Relaxed point defects in CuAl5Te8 (C2)

Each is one defect in a periodic cell, named by the atoms that it adds and removes. Nearby atoms may have rearranged, and its site needn't be the most stable one. Unless it was free, the lattice is the bulk crystal's, which may come from another functional.

One Te vacancy (Al20Cu4Te31, charge +2), loosely relaxed in r2SCAN+rVV10:
55
Lattice="-8.4156 0 -8.4637 8.4767 0 -8.4363 8.4462 -11.8235 0.0137" pbc="T T T"
Cu 4.122 -5.654 -16.686
Al 3.11 -3.917 -15.053
Al 6.311 -8.85 -14.822
Te 4.105 -7.436 -14.772
Te 6.341 -4.394 -12.768
Te 10.502 -10.223 -12.692
Te 2.232 -4.41 -12.638
Al 4.174 -0.053 -12.636
Te 6.271 -10.201 -12.505
Al 4.302 -6.124 -12.526
Al 8.421 -11.242 -11.348
Te -0.028 -7.503 -10.567
Te 8.44 -7.501 -10.568
Te 0.274 -1.811 -10.619
Te -4.279 -1.617 -10.582
Al 2.265 -8.9 -10.469
Al 10.82 -8.735 -10.478
Al -2.023 -3.016 -10.539
Al 6.444 -2.987 -10.498
Te 4.149 -1.612 -10.513
Te 4.418 -7.466 -10.354
Cu 8.473 -11.775 -8.789
Te 10.422 -4.259 -8.822
Te 6.348 -10.287 -8.587
Te 2.164 -4.398 -8.605
Al 4.21 -11.779 -8.482
Te 14.772 -10.232 -8.549
Al 0.007 -5.826 -8.463
Al 12.658 -11.722 -8.439
Te 10.505 -10.243 -8.358
Al 8.376 -5.85 -8.443
Te 2.069 -10.32 -8.271
Cu 4.225 -5.895 -8.342
Te -2.118 -4.318 -8.288
Te 6.293 -4.339 -8.274
Te -0.083 -1.412 -6.563
Al 2.03 -2.917 -6.469
Al 6.228 -8.894 -6.361
Te 0.118 -7.506 -6.377
Te 8.546 -7.536 -6.373
Te -4.077 -1.583 -6.366
Te 4.364 -1.57 -6.367
Te 4.061 -7.479 -6.309
Te 6.384 -4.324 -4.392
Te 10.528 -10.254 -4.319
Al 8.467 -5.959 -4.252
Al 0.027 -5.915 -4.267
Al -0.026 -0.098 -4.327
Al 4.272 -5.985 -4.203
Te 2.143 -4.34 -4.202
Al 4.191 -0.021 -4.232
Te 6.284 -10.294 -4.098
Te 0.14 -1.574 -2.186
Te 4.427 -7.23 -1.91
Cu 8.398 -11.505 -0.564

One Te vacancy (Al20Cu4Te31, charge -2), relaxed in r2SCAN+rVV10:
55
Lattice="-8.4156 0 -8.4637 8.4767 0 -8.4363 8.4462 -11.8235 0.0137" pbc="T T T"
Cu 4.283 -5.911 -16.882
Al 6.343 -8.844 -14.857
Te 4.133 -7.473 -14.831
Al 2.122 -2.909 -14.768
Te -0.087 -1.542 -14.826
Te 10.574 -10.295 -12.777
Te 6.341 -4.365 -12.77
Al 4.242 -6.064 -12.662
Al 0.007 -0.12 -12.661
Al 4.245 -0.082 -12.691
Te 6.462 -10.18 -12.609
Al 8.501 -5.896 -12.638
Te 2.133 -4.405 -12.544
Al 4.179 -11.685 -12.296
Al 2.223 -8.964 -10.524
Al 10.703 -8.902 -10.508
Te -0.028 -7.462 -10.458
Te 4.37 -7.476 -10.504
Te 8.428 -7.448 -10.49
Al 6.478 -2.947 -10.508
Te 0.093 -1.596 -10.527
Te 4.202 -1.538 -10.457
Al -2.354 -2.562 -10.1
Al -3.915 -0.351 -9.7
Te 6.453 -10.404 -8.714
Te 2.465 -10.683 -8.572
Te 14.956 -10.29 -8.549
Cu 4.25 -5.91 -8.459
Te 2.23 -4.29 -8.531
Te 10.659 -4.32 -8.512
Cu -8.292 -0.009 -8.461
Cu 0.108 -0.033 -8.484
Al 0.058 -5.713 -8.421
Al 8.485 -5.735 -8.407
Al 12.768 -11.69 -8.32
Te 10.583 -10.273 -8.305
Te 6.301 -4.334 -8.313
Te -2.133 -4.381 -8.206
Al 6.144 -9.006 -6.532
Te 0.154 -7.455 -6.358
Te 4.048 -7.456 -6.406
Te -0.116 -1.53 -6.389
Te 8.372 -7.422 -6.314
Al 2.09 -2.879 -6.335
Te -4.123 -1.577 -6.343
Te 4.322 -1.433 -6.144
Te 10.452 -10.13 -4.439
Al 0.012 -0.072 -4.255
Te 6.323 -10.278 -4.171
Al 4.268 -6.027 -4.231
Al 8.316 -5.846 -4.125
Te 2.176 -4.346 -4.088
Te 6.212 -4.223 -4.058
Te 4.36 -7.444 -2.057
Te 0.175 -1.525 -2.104

One Te vacancy (Al20Cu4Te31, charge +1, atomic moments summing to 0.4 μB), relaxed in r2SCAN+rVV10:
55
Lattice="-8.4156 0 -8.4637 8.4767 0 -8.4363 8.4462 -11.8235 0.0137" pbc="T T T"
Cu 4.147 -5.696 -16.732
Al 3.227 -4.018 -15.041
Al 6.284 -8.86 -14.808
Te 4.089 -7.425 -14.785
Te 6.33 -4.398 -12.77
Te 10.534 -10.273 -12.721
Al 4.226 -0.01 -12.666
Te 6.282 -10.254 -12.558
Te 2.202 -4.378 -12.635
Al 4.262 -6.103 -12.536
Al 8.462 -11.064 -11.172
Te 0.262 -1.746 -10.664
Te -0.034 -7.491 -10.568
Te 8.426 -7.521 -10.565
Te -4.289 -1.596 -10.583
Al 2.252 -8.9 -10.484
Al 10.801 -8.786 -10.523
Al -2.004 -2.961 -10.542
Al 6.431 -2.983 -10.504
Te 4.157 -1.585 -10.539
Te 4.415 -7.48 -10.384
Te 10.432 -4.268 -8.794
Cu 8.483 -11.797 -8.714
Te 6.347 -10.297 -8.555
Te 2.177 -4.397 -8.598
Al 4.203 -11.774 -8.464
Te 14.771 -10.238 -8.544
Al 0.012 -5.81 -8.469
Al 8.383 -5.833 -8.465
Al 12.66 -11.731 -8.438
Te 10.52 -10.244 -8.352
Cu 4.229 -5.915 -8.364
Te 2.058 -10.306 -8.282
Te -2.123 -4.319 -8.319
Te 6.281 -4.34 -8.286
Al 2.022 -2.934 -6.455
Te -0.103 -1.452 -6.521
Te 0.097 -7.504 -6.381
Te 8.537 -7.513 -6.382
Te -4.131 -1.57 -6.363
Te 4.351 -1.588 -6.369
Al 6.235 -8.893 -6.347
Te 4.07 -7.477 -6.317
Te 6.365 -4.322 -4.375
Te 10.517 -10.259 -4.328
Al 0.012 -5.928 -4.256
Al 8.459 -5.941 -4.253
Al -0.015 -0.111 -4.309
Al 4.191 -0.01 -4.252
Al 4.264 -5.996 -4.203
Te 2.134 -4.353 -4.188
Te 6.348 -10.275 -4.078
Te 0.141 -1.59 -2.172
Te 4.409 -7.271 -1.936
Cu 8.397 -11.503 -0.572

One Te vacancy (Al20Cu4Te31, charge -1, atomic moments summing to 0.6 μB), loosely relaxed in r2SCAN+rVV10:
55
Lattice="-8.4156 0 -8.4637 8.4767 0 -8.4363 8.4462 -11.8235 0.0137" pbc="T T T"
Cu 4.286 -5.907 -16.881
Al 6.322 -8.854 -14.843
Te 4.125 -7.461 -14.826
Al 2.139 -2.935 -14.768
Te -0.055 -1.53 -14.836
Te 10.57 -10.278 -12.778
Te 6.338 -4.355 -12.76
Al 4.246 -6.06 -12.652
Al 0.016 -0.111 -12.667
Al 4.238 -0.073 -12.711
Te 6.444 -10.202 -12.584
Al 8.496 -5.89 -12.63
Te 2.134 -4.401 -12.53
Al 4.186 -11.733 -12.335
Al 2.237 -8.946 -10.52
Al 10.703 -8.881 -10.508
Te -0.038 -7.478 -10.457
Te 4.387 -7.472 -10.492
Te 8.415 -7.451 -10.487
Al 6.459 -2.942 -10.499
Te 0.094 -1.565 -10.508
Te 4.178 -1.533 -10.474
Al -2.308 -2.62 -10.172
Al -3.91 -0.359 -9.687
Te 6.444 -10.416 -8.699
Te 2.474 -10.683 -8.572
Te 14.952 -10.281 -8.551
Cu 8.573 -11.822 -8.461
Cu 4.244 -5.897 -8.457
Te 2.212 -4.293 -8.542
Te 10.654 -4.326 -8.518
Cu -8.305 -0.013 -8.471
Al 0.041 -5.728 -8.424
Al 8.472 -5.736 -8.406
Al 12.758 -11.696 -8.331
Te 10.591 -10.241 -8.289
Te 6.293 -4.321 -8.297
Te -2.146 -4.355 -8.207
Al 6.143 -8.986 -6.515
Te 0.137 -7.456 -6.351
Te 4.038 -7.449 -6.408
Te -4.099 -1.601 -6.354
Te -0.104 -1.52 -6.396
Te 8.376 -7.426 -6.312
Al 2.087 -2.899 -6.337
Te 4.335 -1.461 -6.16
Te 10.48 -10.159 -4.41
Al 0 -0.068 -4.256
Te 6.316 -10.27 -4.166
Al 4.255 -6.026 -4.227
Al 8.33 -5.858 -4.121
Te 2.173 -4.338 -4.079
Te 6.222 -4.229 -4.092
Te 4.376 -7.442 -2.054
Te 0.17 -1.528 -2.108

One interstitial Te atom (Al20Cu4Te33, charge -2), relaxed in r2SCAN+rVV10:
57
Lattice="-8.4156 0 -8.4637 8.4767 0 -8.4363 8.4462 -11.8235 0.0137" pbc="T T T"
Cu 4.363 -6.029 -16.867
Te -0.619 -1.393 -14.915
Te 2.373 -1.385 -14.929
Al 6.368 -8.878 -14.773
Al 1.175 -3.749 -14.81
Te 4.221 -7.471 -14.747
Al 0.274 -5.485 -13.132
Te 10.687 -10.343 -12.76
Te 6.55 -4.416 -12.752
Al 0.058 -0.154 -12.736
Al 4.454 -6.071 -12.573
Al -4.123 -0.022 -12.595
Te 6.435 -10.257 -12.482
Te 2.611 -4.328 -12.412
Te 0.091 -7.254 -10.788
Al 2.257 -8.756 -10.57
Te 8.425 -7.645 -10.634
Te 0.221 -1.588 -10.562
Al 10.765 -8.923 -10.526
Al -1.966 -2.997 -10.493
Al 6.566 -3.027 -10.473
Te 4.299 -1.573 -10.491
Te 4.517 -7.532 -10.443
Te -4.222 -1.574 -10.434
Te 14.871 -10.119 -8.585
Te 10.651 -4.595 -8.631
Te 6.445 -10.278 -8.539
Al 8.525 -6.012 -8.511
Al 0.115 -5.827 -8.547
Te 2.274 -4.376 -8.547
Cu 0.056 -0.02 -8.503
Al 12.779 -11.658 -8.433
Te 2.097 -10.2 -8.424
Cu 4.294 -5.973 -8.417
Te 10.576 -10.306 -8.33
Te 6.407 -4.484 -8.316
Te -2.071 -4.433 -8.32
Al 4.255 -11.756 -8.244
Te 8.643 -7.595 -6.373
Te 0.196 -7.509 -6.41
Te 0.044 -1.513 -6.373
Al 6.368 -8.922 -6.329
Te 4.19 -7.502 -6.336
Al 2.139 -3.016 -6.344
Te 4.372 -1.541 -6.325
Te -3.232 -1.558 -6.245
Te 10.628 -10.28 -4.331
Te 6.256 -4.32 -4.298
Al -4.014 -0.049 -4.251
Al 4.312 -6.074 -4.184
Al 0.155 -5.982 -4.246
Al 0.093 -0.111 -4.176
Te 2.246 -4.399 -4.065
Te 6.513 -10.204 -3.981
Te 4.452 -7.514 -2.05
Te 0.227 -1.551 -2.021
Cu 8.397 -11.711 -0.055

One interstitial Te atom (Al20Cu4Te33, charge -1, atomic moments summing to 0.4 μB), relaxed in r2SCAN+rVV10:
57
Lattice="-8.4156 0 -8.4637 8.4767 0 -8.4363 8.4462 -11.8235 0.0137" pbc="T T T"
Cu 4.337 -5.993 -16.866
Te -0.582 -1.513 -14.879
Te 2.458 -1.344 -14.94
Al 6.353 -8.887 -14.775
Te 4.195 -7.473 -14.779
Al 1.244 -3.672 -14.783
Al 0.197 -5.691 -12.925
Te 10.701 -10.319 -12.775
Te 6.507 -4.399 -12.775
Al 0.105 -0.171 -12.74
Al 4.395 -6.046 -12.635
Al -4.115 -0.029 -12.612
Te 6.458 -10.286 -12.503
Te 2.412 -4.342 -12.428
Te 0.056 -7.353 -10.694
Al 2.284 -8.786 -10.578
Te 8.415 -7.642 -10.633
Al 10.77 -8.916 -10.532
Te 4.496 -7.47 -10.486
Al -1.937 -2.977 -10.508
Al 6.57 -3.001 -10.496
Te 0.242 -1.568 -10.545
Te 4.297 -1.571 -10.531
Te -4.207 -1.575 -10.448
Te 6.473 -10.221 -8.564
Te 10.613 -4.57 -8.592
Cu 0.023 -11.786 -8.455
Cu 8.507 -11.806 -8.497
Te 14.889 -10.2 -8.549
Al 8.489 -6 -8.539
Al 0.097 -5.819 -8.511
Te 2.258 -4.378 -8.536
Al 12.765 -11.692 -8.431
Te 2.123 -10.216 -8.43
Cu 4.28 -5.966 -8.416
Te 6.386 -4.471 -8.35
Al 4.313 -11.724 -8.284
Te 10.59 -10.294 -8.333
Te -2.084 -4.417 -8.341
Te 8.637 -7.557 -6.369
Te 0.183 -7.515 -6.402
Te 4.177 -7.501 -6.351
Te 0.069 -1.471 -6.377
Al 6.358 -8.913 -6.323
Al 2.13 -3.017 -6.334
Te 4.366 -1.568 -6.326
Te -3.171 -1.505 -6.276
Te 10.643 -10.272 -4.351
Te 6.303 -4.345 -4.317
Al -3.994 -0.018 -4.266
Al 4.309 -6.089 -4.194
Al 0.123 -5.98 -4.248
Al 0.107 -0.091 -4.164
Te 2.233 -4.407 -4.058
Te 6.526 -10.179 -3.974
Te 4.451 -7.494 -2.035
Te 0.244 -1.554 -2.026

One interstitial Al atom (Al21Cu4Te32, charge +3), loosely relaxed in r2SCAN+rVV10:
57
Lattice="-8.4156 0 -8.4637 8.4767 0 -8.4363 8.4462 -11.8235 0.0137" pbc="T T T"
Al 2.07 -2.827 -15.001
Al 6.303 -8.861 -14.873
Te 4.134 -7.449 -14.874
Te -0.144 -1.539 -14.896
Te 6.387 -4.347 -12.877
Al 0.088 -0.013 -12.855
Te 10.602 -10.186 -12.85
Te 2.211 -4.434 -12.753
Al 4.289 -11.79 -12.69
Al 4.426 -6.131 -12.686
Te 6.433 -10.23 -12.571
Al 2.271 -8.909 -10.566
Te -0.026 -7.501 -10.583
Te 8.416 -7.459 -10.564
Al 6.592 -3.069 -10.569
Al -2.058 -3.048 -10.582
Al 2.101 -2.95 -10.56
Te -4.254 -1.551 -10.582
Te 4.31 -1.463 -10.579
Al 10.719 -8.815 -10.536
Te 4.436 -7.487 -10.52
Te 0.037 -1.368 -10.532
Te 14.882 -10.256 -8.602
Te 6.436 -10.231 -8.612
Te 10.678 -4.36 -8.606
Al 4.273 -11.652 -8.502
Cu 4.4 -5.977 -8.481
Al -0.06 -5.86 -8.502
Al 8.51 -5.779 -8.469
Cu 8.482 -11.752 -8.352
Al 12.691 -11.587 -8.35
Te 2.085 -10.275 -8.367
Te 10.522 -10.223 -8.351
Te 2.251 -4.48 -8.449
Te -2.124 -4.336 -8.35
Te 6.345 -4.343 -8.338
Al 6.276 -8.858 -6.408
Te 0.137 -7.483 -6.401
Te 4.103 -7.452 -6.414
Te 8.579 -7.482 -6.377
Te -4.089 -1.548 -6.431
Te -0.164 -1.539 -6.413
Te 4.358 -1.546 -6.378
Al 2.043 -2.837 -6.314
Al 4.235 -11.732 -4.373
Te 10.565 -10.251 -4.401
Te 6.33 -4.326 -4.429
Al 4.25 -6.042 -4.253
Al 0.053 -5.903 -4.269
Al 0.026 -0.105 -4.259
Al 8.374 -5.962 -4.247
Te 6.384 -10.246 -4.12
Te 2.178 -4.34 -4.134
Te 4.42 -7.432 -2.084
Te 0.166 -1.523 -2.102
Cu 8.447 -11.821 -0.031
Cu 4.253 -5.911 -0.025

Te in place of one Cu atom (Al20Cu3Te33, charge +3), loosely relaxed in r2SCAN+rVV10:
56
Lattice="-8.4156 0 -8.4637 8.4767 0 -8.4363 8.4462 -11.8235 0.0137" pbc="T T T"
Te 4.065 -7.424 -14.854
Al 2.152 -3.061 -14.813
Al 6.261 -8.751 -14.723
Te -0.149 -1.702 -14.614
Te 6.336 -4.362 -12.856
Te 10.603 -10.236 -12.78
Al 4.265 -11.811 -12.652
Al 4.254 -6.034 -12.683
Al 0.046 -5.928 -12.658
Al 8.486 -5.901 -12.651
Al 4.274 -0.001 -12.653
Al 0.056 -0.015 -12.564
Te 6.389 -10.233 -12.526
Te 2.173 -4.357 -12.501
Al 10.664 -8.85 -10.49
Al 2.293 -8.769 -10.541
Te -0.037 -7.485 -10.511
Te 8.378 -7.466 -10.523
Te 4.48 -7.418 -10.516
Al 6.385 -3.093 -10.539
Al -1.983 -2.986 -10.503
Te -4.267 -1.557 -10.531
Te 0.215 -1.596 -10.54
Te 4.2 -1.568 -10.522
Te 6.481 -10.258 -8.58
Te 14.564 -10.021 -8.587
Te 2.212 -4.36 -8.598
Te 10.628 -4.347 -8.583
Cu -4.202 -5.876 -8.458
Cu 4.275 -5.89 -8.463
Cu 0.031 -0.045 -8.505
Al 4.378 -11.732 -8.43
Al 12.58 -11.747 -8.399
Al 0.038 -5.76 -8.442
Al 8.476 -5.802 -8.42
Te 10.477 -10.269 -8.313
Te -2.136 -4.358 -8.311
Te 6.323 -4.35 -8.285
Te 2.385 -10.011 -8.171
Te 4.114 -7.477 -6.452
Al 6.302 -8.879 -6.38
Al 2.038 -2.976 -6.415
Te -0.142 -1.563 -6.437
Te 0.109 -7.466 -6.346
Te 8.576 -7.483 -6.326
Te -4.115 -1.574 -6.345
Te 4.328 -1.564 -6.329
Al 0.015 -0.066 -4.352
Te 10.56 -10.241 -4.294
Te 6.323 -4.383 -4.319
Al 4.228 -6.079 -4.248
Te 6.376 -10.257 -4.078
Te 2.174 -4.37 -4.133
Te 0.245 -1.857 -2.393
Te 4.347 -7.428 -2.04
Te -0.018 -0.078 -0.101

Te in place of one Cu atom (Al20Cu3Te33, charge +1), loosely relaxed in r2SCAN+rVV10:
56
Lattice="-8.4156 0 -8.4637 8.4767 0 -8.4363 8.4462 -11.8235 0.0137" pbc="T T T"
Te 8.516 -11.269 -16.126
Al 6.21 -8.805 -14.771
Te 4.049 -7.415 -14.807
Al 2.106 -3.058 -14.836
Te -0.219 -1.831 -14.574
Te 6.35 -4.32 -12.86
Te 10.566 -10.287 -12.825
Al 4.289 -5.986 -12.682
Te 6.377 -10.295 -12.561
Al 0.036 -0.134 -12.591
Te 2.166 -4.356 -12.518
Al 2.333 -8.815 -10.666
Al 10.668 -8.87 -10.553
Te 8.387 -7.47 -10.561
Te 4.495 -7.414 -10.556
Al 6.518 -2.989 -10.564
Te -4.246 -1.628 -10.571
Te 4.196 -1.612 -10.572
Te -0.005 -7.525 -10.549
Al -1.926 -2.991 -10.497
Te 0.227 -1.563 -10.463
Te 6.486 -10.249 -8.589
Te 14.511 -10.041 -8.638
Te 2.199 -4.396 -8.585
Te 10.633 -4.365 -8.59
Al 4.412 -11.779 -8.504
Al 12.564 -11.786 -8.466
Cu 4.269 -5.926 -8.476
Al 0.038 -5.811 -8.455
Al 8.464 -5.794 -8.456
Cu 8.494 -11.82 -8.447
Cu 12.673 -5.921 -8.418
Te 6.308 -4.365 -8.36
Te 10.505 -10.247 -8.346
Te 2.569 -9.962 -8.318
Te -2.136 -4.411 -8.336
Al 6.265 -8.877 -6.378
Te 0.076 -7.5 -6.354
Te 8.557 -7.492 -6.362
Te 4.133 -7.408 -6.376
Al 1.998 -2.99 -6.407
Te -4.146 -1.579 -6.377
Te -0.147 -1.55 -6.446
Te 4.304 -1.594 -6.378
Te 10.535 -10.317 -4.376
Te 6.35 -4.386 -4.298
Al -0.005 -0.207 -4.253
Al 4.229 -6.017 -4.23
Al 0.007 -5.879 -4.246
Al 8.472 -5.949 -4.22
Al -4.209 -0.002 -4.236
Al 4.22 -0.03 -4.235
Te 6.381 -10.292 -4.116
Te 2.16 -4.343 -4.112
Te 0.204 -1.661 -2.18
Te 4.323 -7.418 -2.071

Te in place of one Cu atom (Al20Cu3Te33, charge +2, atomic moments summing to 0.6 μB), loosely relaxed in r2SCAN+rVV10:
56
Lattice="-8.4156 0 -8.4637 8.4767 0 -8.4363 8.4462 -11.8235 0.0137" pbc="T T T"
Te 4.07 -7.419 -14.832
Al 2.199 -3.039 -14.796
Al 6.274 -8.732 -14.72
Te -0.097 -1.797 -14.463
Te 6.324 -4.367 -12.857
Te 10.611 -10.221 -12.792
Al 4.284 -11.804 -12.664
Al 4.256 -6.044 -12.657
Al 0.049 -5.911 -12.66
Te 6.418 -10.238 -12.536
Te 2.196 -4.357 -12.493
Al 0.092 -0.024 -12.543
Al 6.451 -3.043 -10.568
Al 2.296 -8.825 -10.518
Al 10.658 -8.85 -10.489
Te -0.009 -7.472 -10.519
Te 4.475 -7.442 -10.504
Te 8.387 -7.442 -10.523
Al -1.964 -2.986 -10.517
Te -4.234 -1.554 -10.547
Te 0.228 -1.587 -10.501
Te 4.245 -1.526 -10.518
Te 6.454 -10.263 -8.578
Te 14.561 -9.923 -8.599
Te 2.235 -4.351 -8.594
Te 10.66 -4.34 -8.564
Al 4.31 -11.691 -8.454
Cu 4.298 -5.892 -8.462
Te 7.957 -0.385 -8.481
Cu -0.003 -0.043 -8.48
Al 12.594 -11.657 -8.411
Cu -4.18 -5.888 -8.449
Al 0.059 -5.756 -8.449
Al 8.494 -5.776 -8.421
Te 10.431 -10.265 -8.318
Te 2.204 -10.168 -8.269
Te -2.119 -4.359 -8.322
Te 6.337 -4.328 -8.316
Te 4.114 -7.477 -6.451
Al 6.299 -8.873 -6.388
Al 2.066 -2.951 -6.418
Te -0.126 -1.561 -6.425
Te -4.082 -1.542 -6.357
Te 4.356 -1.527 -6.362
Te 0.125 -7.453 -6.347
Te 8.574 -7.464 -6.333
Te 10.584 -10.227 -4.329
Al 4.216 -6.104 -4.254
Te 6.291 -4.417 -4.312
Al 0.048 -0.062 -4.346
Al 4.26 -11.801 -4.212
Al 0.01 -5.882 -4.225
Te 2.188 -4.373 -4.151
Te 6.403 -10.246 -4.084
Te 0.315 -1.842 -2.406
Te 4.336 -7.429 -2.049

Cu in place of one Te atom (Al20Cu5Te31, charge -1), relaxed in r2SCAN+rVV10:
56
Lattice="-8.4156 0 -8.4637 8.4767 0 -8.4363 8.4462 -11.8235 0.0137" pbc="T T T"
Al 6.293 -8.902 -14.792
Te 4.131 -7.457 -14.836
Al 2.072 -2.963 -14.797
Te -0.081 -1.538 -14.835
Te 10.533 -10.295 -12.808
Te 6.385 -4.377 -12.788
Al 12.693 -11.811 -12.652
Al 4.27 -6.054 -12.669
Al -0.044 -0.134 -12.655
Te 6.301 -10.335 -12.571
Al -0.058 -5.837 -12.595
Te 2.161 -4.376 -12.538
Al 2.319 -8.972 -10.618
Cu -4.414 -1.411 -10.636
Al 10.713 -8.875 -10.549
Te 0.014 -7.519 -10.525
Te 4.432 -7.467 -10.515
Te 8.432 -7.461 -10.523
Al 6.523 -2.945 -10.541
Te 0.027 -1.571 -10.498
Te 4.211 -1.554 -10.547
Al -2.367 -2.635 -10.209
Te 2.359 -10.615 -8.568
Te 6.46 -10.334 -8.575
Te 2.185 -4.367 -8.601
Te 10.678 -4.305 -8.563
Al -3.882 -0.347 -8.579
Al 12.754 -11.678 -8.47
Te 14.939 -10.261 -8.546
Cu 4.258 -5.909 -8.472
Al 0.028 -5.796 -8.459
Cu -8.35 -0.009 -8.468
Cu 0.11 0 -8.468
Te 10.585 -10.258 -8.36
Cu 12.691 -5.919 -8.433
Al 8.494 -5.731 -8.449
Te 6.315 -4.337 -8.35
Te -2.137 -4.397 -8.263
Te 4.335 -1.55 -6.463
Al 6.215 -8.897 -6.414
Te 0.122 -7.503 -6.361
Te 4.066 -7.443 -6.405
Al 2.07 -2.931 -6.438
Te -0.103 -1.526 -6.397
Te 8.45 -7.382 -6.32
Te -4.088 -1.655 -6.234
Te 10.507 -10.172 -4.513
Al 0.047 -0.064 -4.264
Al 4.267 -6.007 -4.242
Al 0.059 -5.904 -4.232
Al 4.057 -0.181 -4.175
Te 6.355 -10.257 -4.116
Te 2.191 -4.312 -4.127
Te 6.236 -4.229 -4.132
Te 4.379 -7.436 -2.08
Te 0.222 -1.511 -2.105

Cu in place of one Te atom (Al20Cu5Te31, charge -3), loosely relaxed in r2SCAN+rVV10:
56
Lattice="-8.4156 0 -8.4637 8.4767 0 -8.4363 8.4462 -11.8235 0.0137" pbc="T T T"
Al 2.151 -2.862 -14.857
Te -0.061 -1.504 -14.852
Te 4.16 -7.451 -14.803
Al 6.295 -8.938 -14.718
Te 10.559 -10.32 -12.759
Te 6.405 -4.297 -12.789
Al 4.308 -6.002 -12.669
Al 4.279 -0.037 -12.673
Te 2.201 -4.342 -12.616
Al -0.017 -0.162 -12.618
Te 6.35 -10.352 -12.499
Al -4.31 -0.31 -12.189
Al 2.213 -8.888 -10.56
Te -0.018 -7.44 -10.565
Al 10.687 -8.883 -10.529
Te 4.396 -7.437 -10.526
Te 8.426 -7.428 -10.529
Al -2.464 -2.92 -10.537
Al 6.575 -2.896 -10.504
Te -0.052 -1.656 -10.522
Te 4.247 -1.551 -10.506
Cu -4.457 -1.765 -10.38
Al -4.396 -0.044 -8.819
Te 6.313 -10.339 -8.59
Te 2.248 -4.361 -8.553
Te 10.781 -4.238 -8.615
Te 14.826 -10.239 -8.512
Cu -0.049 -0.039 -8.523
Cu 0.049 -11.731 -8.445
Al 12.691 -11.728 -8.38
Te 10.493 -10.328 -8.38
Cu -4.128 -5.906 -8.419
Cu 4.32 -5.911 -8.449
Al 0.076 -5.788 -8.436
Al 8.602 -5.706 -8.449
Te 2.07 -10.135 -8.303
Te -2.055 -4.398 -8.342
Te 6.385 -4.341 -8.349
Al 6.272 -8.92 -6.446
Te 4.126 -7.458 -6.392
Te 8.607 -7.505 -6.412
Al 2.107 -2.883 -6.411
Te -4.102 -1.462 -6.402
Te -0.106 -1.517 -6.381
Te 0.1 -7.495 -6.31
Te 4.328 -1.487 -6.31
Te 10.556 -10.202 -4.384
Te 6.382 -4.4 -4.354
Al 8.49 -5.935 -4.279
Al 0.071 -0.036 -4.254
Al 4.312 -6.029 -4.249
Al 0.062 -5.869 -4.236
Te 6.373 -10.252 -4.114
Te 2.225 -4.318 -4.133
Te 4.352 -7.428 -2.057
Te 0.273 -1.445 -2.068

Cu in place of one Te atom (Al20Cu5Te31, charge -2, atomic moments summing to 0.4 μB), relaxed in r2SCAN+rVV10:
56
Lattice="-8.4156 0 -8.4637 8.4767 0 -8.4363 8.4462 -11.8235 0.0137" pbc="T T T"
Cu 4.308 -5.918 -16.865
Al 6.302 -8.911 -14.757
Te 4.149 -7.453 -14.803
Al 2.108 -2.91 -14.817
Te -0.077 -1.519 -14.833
Te 10.532 -10.309 -12.768
Te 6.407 -4.327 -12.781
Al 4.301 -6.024 -12.655
Al 4.253 -0.012 -12.687
Te 2.187 -4.363 -12.572
Al -0.046 -0.156 -12.621
Te 6.313 -10.341 -12.545
Al 2.261 -8.919 -10.558
Cu -4.377 -1.617 -10.617
Al 10.694 -8.873 -10.53
Te -0.004 -7.48 -10.538
Te 4.416 -7.445 -10.503
Te 8.42 -7.443 -10.53
Al 6.56 -2.914 -10.512
Te -0.008 -1.612 -10.487
Te 4.234 -1.55 -10.54
Al -2.386 -2.825 -10.336
Al -4.172 -0.192 -8.747
Te 6.372 -10.342 -8.594
Te 2.211 -4.355 -8.567
Te 10.712 -4.292 -8.565
Te 14.882 -10.24 -8.534
Cu 0.022 -0.008 -8.481
Cu 0.067 -11.771 -8.435
Al 12.718 -11.688 -8.442
Te 2.197 -10.329 -8.38
Te 10.532 -10.284 -8.361
Cu 4.288 -5.896 -8.448
Al 0.06 -5.801 -8.437
Al 8.53 -5.724 -8.449
Te -2.089 -4.419 -8.254
Te 6.348 -4.326 -8.334
Al 6.234 -8.914 -6.44
Te 8.525 -7.456 -6.383
Te 4.101 -7.438 -6.388
Al 2.096 -2.887 -6.42
Te -0.104 -1.513 -6.377
Te 4.342 -1.502 -6.405
Te 0.133 -7.503 -6.325
Te -4.096 -1.56 -6.339
Te 10.511 -10.155 -4.438
Al 4.305 -6.01 -4.236
Al 0.08 -5.872 -4.228
Al 8.437 -5.903 -4.215
Te 6.336 -4.327 -4.228
Al 0.055 -0.044 -4.244
Te 6.353 -10.254 -4.119
Te 2.23 -4.291 -4.123
Al 4.042 -0.203 -4.007
Te 4.361 -7.428 -2.06
Te 0.257 -1.467 -2.069
